Relaxed structures from a DFT study of these cases:
- (dimethylamino)trimethylsilane adsorbed on α-cristobalite SiO2(101) with 4.9 OCH3 per nm²
- the reaction OMe* + SiMe3(NMe2) → NMe2* + SiMe3(OMe) (SiMe3(NMe2) = (dimethylamino)trimethylsilane) on α-cristobalite SiO2(101) with 4.9 OCH3 per nm²
- the reaction SiMe3(NMe2) → SiMe3* + NMe2* (opening one of the surface's Si-O bonds; SiMe3(NMe2) = (dimethylamino)trimethylsilane) on α-cristobalite SiO2(101) with 4.9 OCH3 per nm²

They can include metastable forms and reference structures, such as a clean host or a free molecule. Learned potentials proposed many of the starting structures, and made any amorphous part.

A slab (C13H47NO64Si33), relaxed in r2SCAN+rVV10 with the first 40 atoms held:
158
Lattice="12.8567 0 0 -2.0524 12.6918 0 0 0 30" pbc="T T F"
H 7.08 2.814 6
H 3.353 5.987 6
H -0.375 9.16 6
H 8.755 12.333 6
H 1.73 0.184 6.474
H 10.859 3.357 6.474
H 7.132 6.53 6.474
H 3.405 9.703 6.474
O 5.86 1.102 7.332
O 2.133 4.275 7.332
O 11.262 7.448 7.332
O 7.535 10.621 7.332
Si 6.589 2.542 7.355
Si 2.862 5.715 7.355
Si -0.866 8.888 7.355
Si 8.264 12.061 7.355
Si 2.254 0.294 7.843
O 9.266 0.518 7.774
Si 11.383 3.467 7.843
O 5.539 3.691 7.774
Si 7.656 6.64 7.843
O 1.812 6.864 7.774
Si 3.929 9.813 7.843
O 10.942 10.037 7.774
O 0 2.816 7.898
O 9.129 5.989 7.898
O 5.402 9.162 7.898
O 1.675 12.335 7.898
Si 5.232 0.017 8.345
O 2.383 1.84 8.29
Si 1.505 3.19 8.345
O 11.512 5.013 8.29
Si 10.634 6.363 8.345
O 7.785 8.186 8.29
Si 6.907 9.536 8.345
O 4.058 11.358 8.29
O 7.806 2.577 8.414
O 4.078 5.75 8.414
O 0.351 8.923 8.414
O 9.48 12.096 8.414
Si 9.102 1.719 8.842
Si 5.376 4.89 8.842
Si 1.651 8.065 8.849
Si 10.778 11.238 8.842
O 10.408 2.672 8.867
O 6.678 5.847 8.866
O 2.953 9.021 8.863
O -0.775 12.192 8.867
O 5.266 0.65 9.833
O 1.536 3.824 9.832
O 10.666 7 9.831
O 6.938 10.164 9.835
O 8.892 1.119 10.323
O 5.177 4.262 10.313
O 1.474 7.48 10.342
O 10.566 10.642 10.325
Si 4.723 0.377 11.329
O 0.261 2.118 11.331
Si 0.996 3.556 11.328
O 9.344 5.301 11.296
Si 10.106 6.725 11.319
O 5.609 8.493 11.338
Si 6.382 9.91 11.328
O 1.958 11.619 11.326
O 9.074 7.89 11.743
O 5.368 11.091 11.741
Si 9.529 1.278 11.797
O 3.681 1.534 11.752
Si 5.81 4.431 11.79
O -0.047 4.709 11.751
Si 2.073 7.641 11.838
Si -1.668 10.796 11.806
O 10.994 0.603 11.85
O 7.279 3.767 11.872
O 3.544 6.984 11.947
O -0.195 10.142 11.872
O 9.688 2.833 12.209
O 5.956 5.996 12.157
O -1.532 12.346 12.245
Si 12.493 1.006 12.311
Si 8.786 4.172 12.302
Si 5.075 7.339 12.332
O 2.19 9.192 12.272
Si 1.304 10.543 12.337
O 5.941 0.441 12.393
O 2.218 3.601 12.383
O 11.317 6.753 12.387
O 7.601 9.943 12.388
O 8.559 0.53 12.848
Si 3.511 2.742 12.821
O 4.834 3.681 12.832
Si -0.235 5.911 12.822
O 1.078 6.856 12.838
Si 8.895 9.086 12.821
O 10.218 10.024 12.839
Si 5.185 12.28 12.826
O 12.512 1.619 13.811
O 8.861 4.77 13.807
O 1.315 11.198 13.813
O 5.24 7.856 13.859
O 3.243 2.222 14.326
O -0.508 5.381 14.325
O 8.629 8.555 14.323
O 4.929 11.74 14.327
H -0.577 10.583 14.461
H 6.689 6.644 14.729
H 9.808 6.89 14.74
H 4.419 0.566 14.785
H 0.673 3.72 14.755
H 5.955 10.004 14.826
C 0.304 11.131 14.811
C 11.973 0.905 14.917
H 10.883 1.002 14.942
H 10.217 3.666 14.921
C 5.673 6.999 14.915
H 6.927 11.492 14.894
H 10.18 12.534 14.875
H 8.525 3.101 15.017
C 9.171 3.982 14.952
H 5.003 6.14 15.025
H 1.529 8.366 14.985
C 4.248 1.591 15.119
H 5.191 2.144 15.071
C 0.495 4.736 15.112
H 1.434 5.298 15.085
C 9.623 7.9 15.11
H 10.563 8.461 15.102
C 5.937 11.065 15.083
H 0.003 12.149 15.067
H 2.946 9.376 15.285
H 3.009 7.635 15.612
C 2.371 8.53 15.668
H 0.699 10.626 15.695
H 12.391 1.333 15.83
H 9.012 4.603 15.834
H 5.658 7.578 15.837
H 0.135 4.703 16.14
H 9.25 7.85 16.133
H 5.695 11.185 16.139
H 3.896 1.579 16.15
H 3.259 11.488 16.279
H 0.26 7.47 16.832
N 1.887 8.78 17.015
C 2.939 11.498 17.324
H 5.123 9.122 17.37
H 1.966 11.994 17.365
C 1.103 7.666 17.507
H 1.686 6.731 17.568
H 3.65 12.115 17.88
Si 2.829 9.787 18.066
C 4.57 9.129 18.312
H 0.699 7.879 18.496
H 4.562 8.106 18.699
H 5.134 9.746 19.017
H 0.928 10.172 19.628
C 1.975 9.876 19.727
H 2.009 8.928 20.269
H 2.47 10.624 20.351

A slab (C13H47NO64Si33), relaxed in r2SCAN+rVV10 with the first 40 atoms held:
158
Lattice="12.8567 0 0 -2.0524 12.6918 0 0 0 30" pbc="T T F"
H 7.08 2.814 6
H 3.353 5.987 6
H -0.375 9.16 6
H 8.755 12.333 6
H 1.73 0.184 6.474
H 10.859 3.357 6.474
H 7.132 6.53 6.474
H 3.405 9.703 6.474
O 5.86 1.102 7.332
O 2.133 4.275 7.332
O 11.262 7.448 7.332
O 7.535 10.621 7.332
Si 6.589 2.542 7.355
Si 2.862 5.715 7.355
Si -0.866 8.888 7.355
Si 8.264 12.061 7.355
Si 2.254 0.294 7.843
O 9.266 0.518 7.774
Si 11.383 3.467 7.843
O 5.539 3.691 7.774
Si 7.656 6.64 7.843
O 1.812 6.864 7.774
Si 3.929 9.813 7.843
O 10.942 10.037 7.774
O 0 2.816 7.898
O 9.129 5.989 7.898
O 5.402 9.162 7.898
O 1.675 12.335 7.898
Si 5.232 0.017 8.345
O 2.383 1.84 8.29
Si 1.505 3.19 8.345
O 11.512 5.013 8.29
Si 10.634 6.363 8.345
O 7.785 8.186 8.29
Si 6.907 9.536 8.345
O 4.058 11.358 8.29
O 7.806 2.577 8.414
O 4.078 5.75 8.414
O 0.351 8.923 8.414
O 9.48 12.096 8.414
Si 9.104 1.717 8.843
Si 5.379 4.892 8.846
Si 1.648 8.065 8.843
Si 10.777 11.238 8.841
O 10.407 2.673 8.866
O 6.68 5.849 8.864
O 2.953 9.019 8.867
O -0.774 12.191 8.866
O 5.261 0.644 9.836
O 1.537 3.823 9.833
O 10.66 6.99 9.835
O 6.948 10.178 9.828
O 8.904 1.1 10.319
O 5.204 4.294 10.333
O 1.436 7.469 10.327
O 10.562 10.634 10.32
Si 4.726 0.371 11.333
O 0.22 2.117 11.302
Si 0.977 3.544 11.321
O 9.35 5.3 11.336
Si 10.11 6.725 11.329
O 5.68 8.441 11.284
Si 6.397 9.889 11.317
O 1.934 11.625 11.335
O -0.057 4.705 11.747
O 5.35 11.04 11.743
Si 9.535 1.254 11.798
O 3.683 1.522 11.765
Si 5.806 4.465 11.826
Si 2.057 7.617 11.809
O 9.087 7.896 11.753
O -0.194 10.11 11.845
Si -1.659 10.787 11.795
O 11.006 0.593 11.872
O 7.275 3.81 11.944
O 3.531 6.967 11.871
O 9.677 2.812 12.193
O 5.921 6.021 12.24
O -1.497 12.34 12.212
Si 12.513 0.989 12.307
Si 8.803 4.163 12.343
Si 5.037 7.372 12.309
O 2.19 9.165 12.253
Si 1.303 10.514 12.311
O 5.946 0.409 12.39
O 2.191 3.575 12.387
O 11.333 6.766 12.384
O 7.607 9.943 12.388
O 8.562 0.488 12.833
Si 3.499 2.737 12.821
O 4.81 3.682 12.825
Si -0.235 5.904 12.822
O 1.092 6.837 12.841
Si 8.904 9.094 12.829
O 10.226 10.036 12.841
Si 5.188 12.24 12.823
O 12.583 1.578 13.816
O 5.079 8.037 13.779
O 1.307 11.13 13.811
O 8.953 4.713 13.858
O 3.233 2.222 14.333
O -0.509 5.376 14.323
O 8.647 8.571 14.335
O 4.928 11.706 14.324
H 3.253 7.354 14.534
H 4.299 0.475 14.718
H 10.267 3.322 14.683
H 0.676 3.713 14.732
H 5.802 5.778 14.776
H 9.72 6.845 14.767
C 4.08 8.022 14.793
H 6.149 10.078 14.773
H -0.351 10.407 14.838
H 1.175 0.591 14.922
H 3.692 9.036 14.917
C 0.742 10.425 14.91
C 0.105 0.807 14.954
H 5.192 1.987 15.017
C 9.41 3.938 14.963
H 10.623 8.365 14.979
H 1.11 9.395 14.955
H 10.348 12.561 15.004
C 4.214 1.501 15.082
C 0.484 4.719 15.111
H 1.42 5.285 15.113
C 9.645 7.885 15.09
C 5.941 11.091 15.123
H 6.866 11.674 15.098
H 8.607 3.298 15.341
H 4.64 4.574 15.342
H 6.381 4.247 15.427
C 5.61 5.027 15.546
H 9.715 4.631 15.748
H 4.525 7.671 15.725
H -0.113 1.399 15.843
H 1.029 10.944 15.825
H 3.892 1.494 16.124
H 0.109 4.657 16.132
H 9.349 7.92 16.139
H 5.572 11.053 16.147
H 6.93 7.177 16.263
H 3.053 3.776 16.782
N 5.627 5.65 16.859
H 7.751 5.814 17.032
C 6.835 6.428 17.059
H 2.563 5.3 17.525
H 5.846 2.533 17.615
C 3.128 4.379 17.69
H 6.804 6.951 18.016
Si 4.896 4.768 18.162
C 5.803 3.161 18.509
H 2.634 3.825 18.493
H 6.832 3.35 18.826
H 5.317 2.579 19.296
H 4.468 6.81 19.51
C 4.924 5.835 19.695
H 5.936 6.001 20.068
H 4.359 5.351 20.497

A slab (C13H47NO64Si33), relaxed in r2SCAN+rVV10 with the first 40 atoms held:
158
Lattice="12.8567 0 0 -2.0524 12.6918 0 0 0 30" pbc="T T F"
H 7.08 2.814 6
H 3.353 5.987 6
H -0.375 9.16 6
H 8.755 12.333 6
H 1.73 0.184 6.474
H 10.859 3.357 6.474
H 7.132 6.53 6.474
H 3.405 9.703 6.474
O 5.86 1.102 7.332
O 2.133 4.275 7.332
O 11.262 7.448 7.332
O 7.535 10.621 7.332
Si 6.589 2.542 7.355
Si 2.862 5.715 7.355
Si -0.866 8.888 7.355
Si 8.264 12.061 7.355
Si 2.254 0.294 7.843
O 9.266 0.518 7.774
Si 11.383 3.467 7.843
O 5.539 3.691 7.774
Si 7.656 6.64 7.843
O 1.812 6.864 7.774
Si 3.929 9.813 7.843
O 10.942 10.037 7.774
O 0 2.816 7.898
O 9.129 5.989 7.898
O 5.402 9.162 7.898
O 1.675 12.335 7.898
Si 5.232 0.017 8.345
O 2.383 1.84 8.29
Si 1.505 3.19 8.345
O 11.512 5.013 8.29
Si 10.634 6.363 8.345
O 7.785 8.186 8.29
Si 6.907 9.536 8.345
O 4.058 11.358 8.29
O 7.806 2.577 8.414
O 4.078 5.75 8.414
O 0.351 8.923 8.414
O 9.48 12.096 8.414
Si 9.103 1.719 8.842
Si 5.376 4.891 8.849
Si 1.648 8.066 8.842
Si 10.779 11.238 8.845
O 10.408 2.672 8.866
O 6.68 5.846 8.866
O 2.954 9.017 8.867
O -0.775 12.194 8.866
O 5.27 0.657 9.83
O 1.538 3.832 9.827
O 10.666 6.99 9.836
O 6.944 10.162 9.836
O 8.895 1.106 10.318
O 5.176 4.299 10.338
O 1.433 7.471 10.325
O 10.589 10.636 10.329
Si 4.734 0.352 11.321
O 0.29 2.097 11.312
Si 1.013 3.541 11.324
O 9.431 5.242 11.326
Si 10.139 6.693 11.333
O 5.725 8.397 11.322
Si 6.417 9.856 11.33
O 1.945 11.605 11.278
O 11.019 0.593 11.829
Si 9.538 1.236 11.794
O 3.688 1.489 11.778
Si 5.811 4.421 11.821
O -0.032 4.682 11.772
O 3.551 6.943 11.823
Si 2.079 7.605 11.797
O 9.091 7.837 11.777
Si -1.635 10.779 11.809
O 5.343 10.976 11.768
O 7.291 3.785 11.857
O -0.16 10.127 11.87
O 9.658 2.778 12.247
Si 12.517 0.99 12.297
Si 8.799 4.147 12.334
O 5.913 5.962 12.297
Si 5.047 7.324 12.311
O 2.223 9.15 12.252
Si 1.351 10.512 12.303
O -1.511 12.328 12.25
O 5.964 0.383 12.37
O 2.251 3.595 12.358
O 11.366 6.756 12.384
O 7.639 9.921 12.384
O 8.592 0.41 12.809
Si 3.514 2.71 12.829
O 4.862 3.61 12.85
Si -0.204 5.895 12.832
O 1.126 6.825 12.838
Si 8.929 9.06 12.829
O 10.257 9.987 12.832
Si 5.193 12.203 12.816
O 12.542 1.626 13.787
O 8.843 4.731 13.826
O 5.024 7.978 13.796
O 1.428 11.16 13.785
O 3.179 2.213 14.327
O -0.468 5.389 14.342
O 8.667 8.558 14.343
O 4.908 11.702 14.327
H 7.062 2.343 14.48
H 4.561 0.685 14.69
H 0.653 3.682 14.745
H 9.948 6.961 14.73
H 3.189 7.786 14.744
H 4.225 6.343 14.826
C 4.221 7.437 14.838
H 6.069 10.03 14.772
H 11.105 0.653 14.932
C 12.176 0.886 14.941
H 1.116 9.471 14.974
C 1.652 10.426 14.98
H 10.692 12.645 15.008
H 8.624 1.794 15.082
C 0.526 4.705 15.105
H 1.488 5.223 15.05
C 9.693 7.947 15.123
H 10.595 8.567 15.136
H 2.721 10.242 15.109
C 5.892 11.048 15.126
H 6.837 11.6 15.113
C 4.108 1.551 15.179
C 7.802 2.488 15.273
H 6.092 5.092 15.341
Si 8.39 4.253 15.353
H 4.896 2.241 15.49
H 7.218 6.428 15.573
H 12.396 1.5 15.815
H 4.631 7.774 15.791
H 1.289 11.026 15.815
C 7.009 5.393 15.855
H 10.684 3.733 16.037
H 3.561 1.213 16.06
H 0.19 4.687 16.142
H 9.317 7.843 16.141
H 5.516 11.016 16.15
H 7.338 2.212 16.222
C 9.892 4.366 16.446
H 10.289 5.38 16.517
H 6.824 5.342 16.93
H 9.644 4.013 17.45
H 5.615 2.204 17.932
H 7.76 1.225 18.344
H 5.317 3.896 18.355
C 5.824 2.981 18.669
N 7.253 3.211 18.751
C 7.954 1.99 19.099
H 9.029 2.176 19.129
H 7.047 5.188 19.398
H 5.392 2.661 19.636
C 7.554 4.268 19.696
H 8.629 4.458 19.71
H 7.646 1.59 20.082
H 7.236 4.019 20.725

A slab (C13H47NO64Si33), relaxed in r2SCAN+rVV10 with the first 40 atoms held:
158
Lattice="12.8567 0 0 -2.0524 12.6918 0 0 0 30" pbc="T T F"
H 7.08 2.814 6
H 3.353 5.987 6
H -0.375 9.16 6
H 8.755 12.333 6
H 1.73 0.184 6.474
H 10.859 3.357 6.474
H 7.132 6.53 6.474
H 3.405 9.703 6.474
O 5.86 1.102 7.332
O 2.133 4.275 7.332
O 11.262 7.448 7.332
O 7.535 10.621 7.332
Si 6.589 2.542 7.355
Si 2.862 5.715 7.355
Si -0.866 8.888 7.355
Si 8.264 12.061 7.355
Si 2.254 0.294 7.843
O 9.266 0.518 7.774
Si 11.383 3.467 7.843
O 5.539 3.691 7.774
Si 7.656 6.64 7.843
O 1.812 6.864 7.774
Si 3.929 9.813 7.843
O 10.942 10.037 7.774
O 0 2.816 7.898
O 9.129 5.989 7.898
O 5.402 9.162 7.898
O 1.675 12.335 7.898
Si 5.232 0.017 8.345
O 2.383 1.84 8.29
Si 1.505 3.19 8.345
O 11.512 5.013 8.29
Si 10.634 6.363 8.345
O 7.785 8.186 8.29
Si 6.907 9.536 8.345
O 4.058 11.358 8.29
O 7.806 2.577 8.414
O 4.078 5.75 8.414
O 0.351 8.923 8.414
O 9.48 12.096 8.414
Si 9.105 1.719 8.846
Si 5.374 4.891 8.841
Si 1.653 8.066 8.846
Si 10.777 11.238 8.839
O 10.407 2.676 8.866
O 6.68 5.843 8.867
O 2.952 9.025 8.864
O -0.775 12.191 8.867
O 5.277 0.663 9.824
O 1.529 3.822 9.835
O 10.668 6.992 9.836
O 6.929 10.157 9.838
O 8.92 1.124 10.335
O 5.148 4.279 10.315
O 1.49 7.474 10.337
O 10.559 10.622 10.312
Si 4.733 0.381 11.315
O 0.242 2.12 11.33
Si 0.998 3.547 11.336
O 9.387 5.276 11.321
Si 10.131 6.712 11.331
Si 6.403 9.885 11.34
O 1.954 11.631 11.3
O 5.671 8.446 11.366
O 3.677 1.522 11.737
Si 9.543 1.266 11.82
O 7.268 3.74 11.804
Si 5.798 4.412 11.785
O -0.041 4.701 11.778
Si 2.099 7.644 11.827
O 9.093 7.865 11.77
O -0.166 10.106 11.802
Si -1.635 10.772 11.775
O 5.366 11.04 11.777
O 11.017 0.617 11.892
O 3.567 6.987 11.946
O 5.958 5.959 12.212
O -1.486 12.325 12.188
Si 12.537 0.978 12.32
O 9.662 2.821 12.26
Si 8.753 4.159 12.287
O 2.227 9.195 12.257
Si 1.321 10.531 12.288
O 5.954 0.434 12.37
O 2.227 3.587 12.383
O 11.346 6.744 12.393
Si 5.095 7.318 12.372
O 7.645 9.949 12.376
O 8.568 0.491 12.844
Si 3.51 2.716 12.821
O 4.849 3.633 12.833
Si -0.191 5.918 12.838
O 1.093 6.893 12.835
Si 8.933 9.089 12.82
O 10.269 10.008 12.829
Si 5.182 12.259 12.829
O -0.227 1.525 13.84
O 8.727 4.787 13.785
O 1.291 11.18 13.772
O 5.209 7.844 13.895
H 11.326 3.754 14.216
O 3.235 2.169 14.313
O 8.664 8.593 14.333
O 4.881 11.761 14.334
O -0.292 5.433 14.368
H 6.656 6.514 14.592
H 4.419 0.507 14.735
H 9.716 6.842 14.714
H 6.042 10.067 14.667
H 7.148 3.866 14.783
H 3.864 5.055 14.849
H 2.789 6.457 14.781
H -0.327 10.398 14.82
H 1.246 0.506 14.884
C 0.178 0.728 14.949
C 8.22 4.056 14.895
C 0.763 10.472 14.887
H 8.742 3.101 15.01
C 11.757 4.429 14.957
C 5.91 7.216 14.97
H 1.186 9.466 14.956
H 10.417 12.484 14.995
C 4.213 1.51 15.114
H 5.146 2.081 15.141
H 2.118 4.848 15.061
C 9.613 7.858 15.101
H 10.592 8.346 15.094
C 5.832 11.04 15.115
H 6.765 11.603 15.21
C 2.965 5.508 15.289
H 10.954 4.9 15.528
H 6.426 7.993 15.533
H -0.473 3.842 15.631
H 5.202 6.703 15.623
H 3.426 8.685 15.721
H 8.378 4.658 15.791
H 1.028 11.024 15.789
H -0.013 1.301 15.857
H 0.454 7.249 15.964
H 3.814 1.442 16.127
H 9.246 7.818 16.128
H 5.398 10.887 16.103
N 3.138 5.709 16.717
C 3.362 8.64 16.811
H 4.28 3.979 17.036
C 0.632 7.31 17.041
H 4.386 8.649 17.194
H 2.871 9.556 17.151
H 2.544 3.744 17.263
C 3.367 4.463 17.411
Si 2.456 7.127 17.44
H 0.236 8.265 17.4
H 0.047 6.51 17.504
H 3.491 4.626 18.481
C 2.675 7.019 19.295
H 3.72 6.878 19.577
H 2.091 6.211 19.738
H 2.336 7.952 19.752

A slab (C13H47NO64Si33), relaxed in r2SCAN+rVV10 with the first 40 atoms held:
158
Lattice="12.8567 0 0 -2.0524 12.6918 0 0 0 30" pbc="T T F"
H 7.08 2.814 6
H 3.353 5.987 6
H -0.375 9.16 6
H 8.755 12.333 6
H 1.73 0.184 6.474
H 10.859 3.357 6.474
H 7.132 6.53 6.474
H 3.405 9.703 6.474
O 5.86 1.102 7.332
O 2.133 4.275 7.332
O 11.262 7.448 7.332
O 7.535 10.621 7.332
Si 6.589 2.542 7.355
Si 2.862 5.715 7.355
Si -0.866 8.888 7.355
Si 8.264 12.061 7.355
Si 2.254 0.294 7.843
O 9.266 0.518 7.774
Si 11.383 3.467 7.843
O 5.539 3.691 7.774
Si 7.656 6.64 7.843
O 1.812 6.864 7.774
Si 3.929 9.813 7.843
O 10.942 10.037 7.774
O 0 2.816 7.898
O 9.129 5.989 7.898
O 5.402 9.162 7.898
O 1.675 12.335 7.898
Si 5.232 0.017 8.345
O 2.383 1.84 8.29
Si 1.505 3.19 8.345
O 11.512 5.013 8.29
Si 10.634 6.363 8.345
O 7.785 8.186 8.29
Si 6.907 9.536 8.345
O 4.058 11.358 8.29
O 7.806 2.577 8.414
O 4.078 5.75 8.414
O 0.351 8.923 8.414
O 9.48 12.096 8.414
Si 9.102 1.716 8.84
Si 1.648 8.065 8.843
Si 10.777 11.238 8.842
O 10.406 2.671 8.867
Si 5.379 4.892 8.852
O 6.681 5.848 8.863
O 2.953 9.019 8.867
O -0.774 12.192 8.867
O 5.269 0.644 9.835
O 1.541 3.824 9.832
O 10.659 6.993 9.834
O 6.949 10.18 9.827
O 8.888 1.083 10.307
O 1.432 7.468 10.325
O 10.565 10.641 10.324
O 5.209 4.315 10.351
Si 4.729 0.379 11.332
O 0.23 2.117 11.298
Si 0.982 3.548 11.32
O 9.344 5.302 11.331
Si 10.105 6.727 11.325
O 5.686 8.434 11.272
Si 6.394 9.886 11.314
O 1.93 11.637 11.336
O 3.699 1.546 11.748
O -0.056 4.707 11.741
O 9.081 7.896 11.75
O 5.345 11.033 11.743
O 10.998 0.579 11.844
Si 9.526 1.241 11.78
Si 2.052 7.62 11.807
Si -1.663 10.794 11.802
Si 5.799 4.481 11.851
O 3.527 6.969 11.867
O -0.196 10.125 11.857
O 7.27 3.826 11.974
O 9.671 2.802 12.157
O 2.186 9.17 12.245
O -1.513 12.346 12.231
Si 12.497 0.996 12.291
Si 8.811 4.158 12.337
O 5.91 6.032 12.289
Si 5.027 7.387 12.313
Si 1.305 10.523 12.314
O 5.947 0.409 12.392
O 2.192 3.577 12.39
O 11.328 6.768 12.38
O 7.604 9.944 12.387
O 8.564 0.48 12.829
Si 3.499 2.739 12.828
Si -0.24 5.906 12.817
O 1.085 6.841 12.838
Si 8.901 9.094 12.826
O 10.223 10.034 12.842
Si 5.186 12.234 12.822
O 4.804 3.698 12.855
O 12.533 1.626 13.785
O 5.047 8.108 13.755
O 1.326 11.134 13.815
O 9.012 4.68 13.856
O 3.232 2.196 14.325
O -0.519 5.374 14.315
O 8.643 8.57 14.331
O 4.928 11.704 14.325
H 3.259 7.363 14.544
H 10.341 3.261 14.603
H 9.735 6.848 14.74
H 4.356 0.511 14.796
H 0.574 3.664 14.775
C 4.083 8.037 14.799
H 6.164 10.089 14.78
H -0.344 10.413 14.824
C 9.493 3.87 14.925
C 0.746 10.443 14.914
H 0.29 0.07 15.017
H 11.386 0.356 14.974
C 12.37 0.837 14.956
H 5.205 2.062 14.999
H 1.449 5.195 14.988
H 10.612 8.375 14.999
H 3.682 9.039 14.966
H 1.121 9.416 14.981
C 4.242 1.552 15.103
C 0.478 4.705 15.089
C 9.64 7.879 15.084
C 5.938 11.098 15.131
H 6.856 11.694 15.118
H 6.814 6.851 15.198
H 8.697 3.223 15.305
H 6.126 5.229 15.287
H 9.825 4.536 15.722
H 4.567 7.669 15.707
H 12.457 1.498 15.818
H 3.865 4.524 15.788
C 6.713 5.969 15.838
H 1.014 10.978 15.825
H 7.718 5.554 15.988
H 3.934 1.597 16.148
H 0.17 4.748 16.135
H 9.327 7.884 16.128
H 5.559 11.052 16.152
C 3.614 4.757 16.826
H 2.969 5.64 16.821
H 6.438 3.115 17.092
N 6.071 6.309 17.099
H 3.028 3.917 17.209
H 6.92 8.221 17.196
C 6.812 7.322 17.818
Si 5.127 5.081 17.873
C 6.09 3.482 18.062
H 7.83 6.994 18.09
H 5.478 2.693 18.508
H 6.969 3.618 18.697
H 6.295 7.608 18.734
H 4.076 6.652 19.492
C 4.602 5.697 19.558
H 3.92 4.977 20.017
H 5.448 5.824 20.237

A slab (C8H32O64Si32), relaxed in r2SCAN+rVV10 with the first 40 atoms held:
136
Lattice="12.8567 0 0 -2.0524 12.6918 0 0 0 30" pbc="T T F"
H 7.08 2.814 6
H 3.353 5.987 6
H -0.375 9.16 6
H 8.755 12.333 6
H 1.73 0.184 6.474
H 10.859 3.357 6.474
H 7.132 6.53 6.474
H 3.405 9.703 6.474
O 5.86 1.102 7.332
O 2.133 4.275 7.332
O 11.262 7.448 7.332
O 7.535 10.621 7.332
Si 6.589 2.542 7.355
Si 2.862 5.715 7.355
Si -0.866 8.888 7.355
Si 8.264 12.061 7.355
Si 2.254 0.294 7.843
O 9.266 0.518 7.774
Si 11.383 3.467 7.843
O 5.539 3.691 7.774
Si 7.656 6.64 7.843
O 1.812 6.864 7.774
Si 3.929 9.813 7.843
O 10.942 10.037 7.774
O 0 2.816 7.898
O 9.129 5.989 7.898
O 5.402 9.162 7.898
O 1.675 12.335 7.898
Si 5.232 0.017 8.345
O 2.383 1.84 8.29
Si 1.505 3.19 8.345
O 11.512 5.013 8.29
Si 10.634 6.363 8.345
O 7.785 8.186 8.29
Si 6.907 9.536 8.345
O 4.058 11.358 8.29
O 7.806 2.577 8.414
O 4.078 5.75 8.414
O 0.351 8.923 8.414
O 9.48 12.096 8.414
Si 9.105 1.718 8.847
Si 5.373 4.891 8.841
Si 1.65 8.065 8.843
Si 10.777 11.236 8.842
O 10.407 2.676 8.866
O 6.68 5.843 8.867
O 2.952 9.022 8.864
O -0.776 12.191 8.866
O 5.277 0.654 9.83
O 1.523 3.821 9.837
O 10.675 6.989 9.837
O 6.942 10.175 9.829
O 8.924 1.124 10.336
O 5.148 4.284 10.318
O 1.463 7.464 10.325
O 10.569 10.616 10.316
Si 4.727 0.385 11.322
O 0.242 2.123 11.341
Si 0.996 3.553 11.34
O 9.401 5.28 11.335
Si 10.147 6.715 11.337
O 5.663 8.464 11.316
Si 6.404 9.898 11.324
O 1.917 11.651 11.308
O 3.697 1.549 11.741
Si 9.542 1.271 11.823
O 7.265 3.756 11.808
Si 5.797 4.432 11.787
O -0.04 4.706 11.79
Si 2.099 7.634 11.801
O 9.103 7.868 11.766
O -0.17 10.097 11.832
Si -1.639 10.766 11.786
O 5.366 11.051 11.758
O 11.016 0.622 11.906
O 3.567 6.966 11.868
O 5.96 5.984 12.202
O 2.244 9.192 12.207
O -1.488 12.322 12.184
Si 12.54 0.977 12.328
O 9.656 2.825 12.261
Si 8.753 4.166 12.294
Si 5.079 7.336 12.309
Si 1.328 10.519 12.287
O 5.944 0.417 12.385
O 2.229 3.601 12.382
O 11.362 6.753 12.4
O 7.636 9.945 12.368
O 8.561 0.496 12.843
Si 3.515 2.74 12.825
O 4.844 3.674 12.847
O 1.116 6.893 12.836
Si 8.921 9.084 12.821
O 10.254 10.009 12.837
Si 5.185 12.254 12.829
Si -0.174 5.926 12.852
O -0.207 1.516 13.848
O 8.721 4.788 13.794
O 5.165 7.912 13.82
O 1.348 11.133 13.787
H 11.365 3.76 14.147
O 3.239 2.193 14.318
O 8.628 8.575 14.327
O 4.913 11.732 14.332
O -0.272 5.445 14.384
H 4.349 0.478 14.72
H 7.107 3.862 14.729
H 6.082 10.051 14.708
H 1.148 0.236 14.767
H 9.666 6.827 14.75
C 8.173 4.06 14.886
C 11.761 4.421 14.92
H 4.832 6.188 14.949
H 0.029 9.987 14.919
C 1.064 10.343 14.936
C 0.191 0.724 14.961
H 8.694 3.107 15.026
H 6.498 6.83 14.977
C 5.439 7.098 14.955
H 1.737 9.483 14.995
C 4.213 1.495 15.092
H 5.177 2.012 15.071
C 9.585 7.858 15.103
H 10.57 8.33 15.054
C 5.905 11.052 15.102
H 6.847 11.609 15.106
H 10.239 12.66 15.193
H 10.929 4.87 15.467
H -0.493 3.823 15.604
H 0.302 1.391 15.816
H 8.29 4.665 15.786
H 5.197 7.676 15.847
H 1.21 10.97 15.815
H 3.853 1.463 16.121
H 9.241 7.863 16.138
H 5.533 10.976 16.124
